Relaxed surfaces of MoTa8SnGa2 (P42/mmc)

Miller indices refer to the conventional cell with roughly a = 5.2 Å, c = 15.5 Å. A slab's termination, or an adsorbate's site, needn't be the most stable one. Unless it was free, the lattice is the bulk crystal's, which may come from another functional.

A (210) slab (20 Ga, 10 Mo, 10 Sn and 80 Ta atoms), relaxed in r2SCAN with the first 48 atoms held:
120
Lattice="11.6165 0 0 0 15.4963 0 0 0 25.9558" pbc="T T F"
Sn 0 0 10.948
Ga 0 5.186 10.948
Ga 0 10.31 10.948
Ta 4.633 0 11.536
Ta 4.657 5.104 11.524
Ta 4.657 10.392 11.524
Ta 9.293 1.4 12.11
Ta 0.586 2.644 12.12
Ga 3.485 2.562 12.11
Ta 6.384 2.644 12.1
Mo 9.293 3.874 12.11
Ta 9.293 6.348 12.11
Ta 0.574 7.748 12.097
Sn 3.485 7.748 12.11
Ta 6.396 7.748 12.123
Ta 9.293 9.149 12.11
Mo 9.293 11.622 12.11
Ta 0.586 12.852 12.12
Ga 3.485 12.934 12.11
Ta 6.384 12.852 12.1
Ta 9.293 14.096 12.11
Ta 2.337 0 12.684
Ta 2.313 5.104 12.696
Ta 2.313 10.392 12.696
Sn 6.97 0 13.272
Ga 6.97 5.186 13.272
Ga 6.97 10.31 13.272
Ta 0.01 5.104 13.848
Ta 0.01 10.392 13.848
Ta 11.603 0 13.859
Ta 4.647 1.4 14.433
Ta 1.737 2.644 14.423
Ta 7.556 2.644 14.443
Ga 10.455 2.562 14.433
Mo 4.647 3.874 14.433
Ta 4.647 6.348 14.433
Ta 1.749 7.748 14.447
Ta 7.544 7.748 14.42
Sn 10.455 7.748 14.433
Ta 4.647 9.149 14.433
Mo 4.647 11.622 14.433
Ta 1.737 12.852 14.423
Ta 7.556 12.852 14.443
Ga 10.455 12.934 14.433
Ta 4.647 14.096 14.433
Ta 9.307 0 15.007
Ta 9.283 5.104 15.019
Ta 9.283 10.392 15.019
Sn 1.091 7.748 7.204
Ga 0.954 2.58 7.546
Ta 9.673 7.748 7.496
Ga 0.954 12.916 7.546
Ta 9.57 2.772 7.558
Ta 6.994 6.473 7.621
Ta 3.946 7.748 7.571
Ta 6.994 9.023 7.621
Ta 9.57 12.724 7.558
Ta 7.03 1.404 7.699
Ta 3.565 2.862 7.719
Ta 3.565 12.634 7.719
Ta 7.03 14.093 7.699
Mo 6.927 3.827 7.861
Mo 6.927 11.67 7.861
Ta 0.291 0 8.142
Ta 0.299 5.116 8.194
Ta 0.299 10.38 8.194
Sn 4.53 0 8.396
Ga 4.673 5.225 8.671
Ga 4.673 10.271 8.671
Ta 9.328 0 9.059
Ta 9.395 5.171 9.115
Ta 9.395 10.325 9.115
Ta 5.266 2.64 9.684
Ta 10.964 2.602 9.736
Ta 2.372 6.401 9.676
Ta 5.28 7.748 9.706
Ta 11.078 7.748 9.693
Ta 2.372 9.095 9.676
Ta 5.266 12.857 9.684
Ta 10.964 12.894 9.736
Ta 2.315 1.344 9.767
Mo 2.352 3.887 9.821
Mo 2.352 11.609 9.821
Ta 2.315 14.152 9.767
Ga 8.167 2.578 9.931
Sn 8.194 7.748 9.897
Ga 8.167 12.919 9.931
Ta 6.956 0 10.306
Ta 6.995 5.135 10.387
Ta 6.995 10.361 10.387
Ga 2.315 5.187 15.446
Ga 2.315 10.31 15.446
Sn 2.328 0 15.473
Ta 6.962 0 16.179
Ta 6.982 5.133 16.184
Ta 6.982 10.363 16.184
Mo 0.056 3.914 16.56
Mo 0.056 11.582 16.56
Ta 0.081 1.382 16.693
Ga 5.867 2.585 16.725
Ta 0.064 6.399 16.66
Ta 0.064 9.097 16.66
Ga 5.867 12.911 16.725
Ta 0.081 14.115 16.693
Ta 8.922 2.631 16.783
Ta 8.891 7.748 16.837
Ta 8.922 12.866 16.783
Ta 2.954 2.58 16.913
Ta 2.834 7.748 16.909
Sn 5.852 7.748 16.937
Ta 2.954 12.916 16.913
Ta 4.44 5.125 17.136
Ta 4.44 10.372 17.136
Ta 4.493 0 17.218
Ga 9.429 5.179 17.683
Ga 9.429 10.317 17.683
Sn 9.386 0 17.942
Ta 2.024 4.993 18.129
Ta 2.024 10.503 18.129
Ta 2.086 0 18.222

A (201) slab (20 Ga, 10 Mo, 10 Sn and 80 Ta atoms), relaxed in r2SCAN with the first 61 atoms held:
120
Lattice="5.1951 0 0 0 31.425 0 0 0 29.4159" pbc="T T F"
Ta 2.598 6.57 11.704
Sn 2.598 14.424 11.719
Ta 2.598 22.278 11.734
Ta 1.284 30.137 11.719
Ta 3.911 30.137 11.719
Ta 0 15.805 11.95
Ga 0 1.239 12.142
Mo 0 18.245 12.359
Ta 1.31 3.746 12.563
Ta 3.885 3.746 12.563
Ta 2.598 11.6 12.574
Ga 2.598 19.539 12.576
Ta 2.598 27.316 12.551
Ta 0 20.685 12.768
Sn 0 6.353 13
Ta 0 23.447 13.231
Ta 2.598 1.107 13.426
Ta 1.31 8.961 13.437
Ta 3.885 8.961 13.437
Ta 2.598 16.815 13.448
Ga 2.598 24.593 13.423
Mo 0 25.887 13.64
Ga 0 11.468 13.857
Ta 0 28.326 14.049
Ta 2.598 6.136 14.295
Ta 1.284 13.995 14.281
Ta 3.911 13.995 14.281
Ta 2.598 21.854 14.266
Sn 2.598 29.707 14.281
Ta 0 31.088 14.512
Ga 0 16.522 14.704
Mo 0 2.103 14.921
Ga 2.598 3.397 15.138
Ta 2.598 11.174 15.113
Ta 1.31 19.029 15.124
Ta 3.885 19.029 15.124
Ta 2.598 26.883 15.135
Ta 0 4.543 15.33
Sn 0 21.636 15.561
Ta 0 7.305 15.793
Ta 2.598 0.674 16.01
Ga 2.598 8.451 15.985
Ta 2.598 16.39 15.987
Ta 1.31 24.244 15.999
Ta 3.885 24.244 15.999
Mo 0 9.745 16.202
Ga 0 26.751 16.419
Ta 0 12.184 16.611
Ta 2.598 5.712 16.827
Sn 2.598 13.565 16.842
Ta 1.284 29.278 16.842
Ta 3.911 29.278 16.842
Ta 2.598 21.419 16.857
Ta 0 14.947 17.074
Ga 0 0.38 17.266
Mo 0 17.386 17.483
Ta 1.31 2.887 17.686
Ta 3.885 2.887 17.686
Ta 2.598 10.741 17.697
Ga 2.598 18.68 17.7
Ta 2.598 26.457 17.675
Ta 2.598 12.714 7.597
Ta 2.598 17.61 8.405
Ta 1.354 9.907 8.549
Ta 3.841 9.907 8.549
Ga 0 12.404 8.765
Ta 2.598 7.317 9.19
Ta 1.319 14.897 9.202
Ta 3.876 14.897 9.202
Ga 0 17.406 9.576
Ta 0 0.355 9.705
Ga 2.598 4.247 10.018
Ta 2.598 12.086 9.986
Mo 0 2.78 10.051
Ta 1.324 19.843 10.147
Ta 3.871 19.843 10.147
Ta 2.598 27.848 10.139
Ta 0 5.345 10.319
Sn 0 22.522 10.269
Ta 0 8.086 10.542
Ta 2.598 1.45 10.746
Ta 2.598 17.245 10.84
Ga 2.598 9.329 10.996
Ta 1.326 25.095 11.035
Ta 3.869 25.095 11.035
Mo 0 10.628 11.103
Ga 0 27.576 11.311
Ta 0 13.115 11.508
Ta 0 19.885 17.887
Sn 0 5.506 18.075
Ta 0 22.533 18.37
Ga 2.598 23.706 18.507
Mo 0 25.099 18.452
Ta 1.308 8.113 18.557
Ta 3.887 8.113 18.557
Ta 2.598 15.947 18.6
Ta 2.598 0.245 18.733
Ga 0 10.618 18.872
Ta 0 27.524 18.97
Ta 2.598 5.284 19.428
Ta 1.287 13.163 19.428
Ta 3.908 13.163 19.428
Ta 0 30.227 19.43
Ta 2.598 20.765 19.493
Sn 2.598 28.804 19.606
Mo 0 1.28 19.773
Ga 0 15.686 19.79
Ta 1.336 18.158 20.1
Ta 3.859 18.158 20.1
Ga 2.598 2.562 20.278
Ta 0 3.815 20.436
Ta 2.598 10.266 20.389
Sn 0 20.714 20.742
Ta 0 6.373 20.85
Mo 0 8.986 21.022
Ta 2.598 15.297 21.035
Ga 2.598 7.584 21.119
Ta 0 11.486 21.436
Ta 2.598 4.882 21.853
Sn 2.598 12.627 22.104

A (111) slab (12 Ga, 6 Mo, 6 Sn and 48 Ta atoms), relaxed in r2SCAN with the first 28 atoms held:
72
Lattice="7.3469 0 0 3.6735 15.9258 0 0 0 26.4902" pbc="T T F"
Sn 1.837 6.268 11.3
Ta 2.763 3.482 11.592
Ta 6.436 11.448 11.576
Ta 3.673 15.594 11.623
Ga 5.51 8.761 11.891
Mo 7.347 2.075 12.194
Ta 4.602 6.059 12.184
Ta 8.276 14.017 12.204
Ga 9.184 11.314 12.497
Ta 2.763 0.668 12.796
Ta 7.347 4.482 12.765
Ta 2.763 8.627 12.812
Sn 5.51 13.807 13.088
Ta 4.584 3.062 13.364
Ta 7.347 7.207 13.411
Ta 4.584 11.021 13.379
Ga 5.51 0.375 13.679
Ta 2.744 5.63 13.992
Mo 7.347 9.614 13.981
Ta 10.091 13.598 13.971
Ga 1.837 2.928 14.284
Ta 0.91 0.241 14.599
Ta 4.584 8.207 14.583
Ta 7.347 12.021 14.552
Sn 5.51 5.421 14.875
Ta 6.436 2.634 15.166
Ta 2.763 10.601 15.151
Ta 7.347 14.746 15.198
Ta 1.362 2.092 7.708
Ta 6.03 4.412 8.211
Ta 3.448 0.35 8.301
Ta 4.507 15.376 8.585
Ta 8.548 7.055 8.718
Mo 3.724 2.797 8.927
Ga 5.502 12.179 9.128
Ta 6.555 1.689 9.223
Ta 3.614 5.297 9.292
Ta 6.113 9.504 9.323
Sn 9.183 14.569 9.422
Ta 8.188 4.037 9.681
Ta 8.409 11.728 9.849
Ta 3.665 7.992 9.943
Ta 6.433 6.515 10.169
Ga 1.808 1.307 10.283
Ta 6.29 14.528 10.357
Mo 3.682 10.432 10.574
Ga 5.512 3.792 10.821
Ta 8.189 9.031 10.84
Ta 4.567 1.053 10.972
Ta 3.617 12.879 11.03
Ga 1.867 7.913 15.376
Mo 3.657 1.232 15.735
Ta 8.199 5.247 15.788
Ta 4.703 13.085 15.813
Ga 5.527 10.397 15.907
Ta 6.561 7.776 16.317
Ta 9.936 15.786 16.317
Ta 3.656 3.647 16.375
Sn 9.171 13.007 16.734
Ta 1.048 2.191 16.913
Ta 3.618 6.321 16.947
Ta 8.179 10.098 16.944
Ga 5.423 15.45 17.054
Mo 3.684 8.837 17.346
Ga 5.581 2.099 17.648
Ta 6.254 4.704 17.579
Ta 6.483 12.311 17.58
Ta 3.874 11.303 17.877
Ta 8.508 7.355 18.043
Sn 1.716 4.543 18.476
Ta 6.085 9.707 18.504
Ga 5.538 7.054 18.713
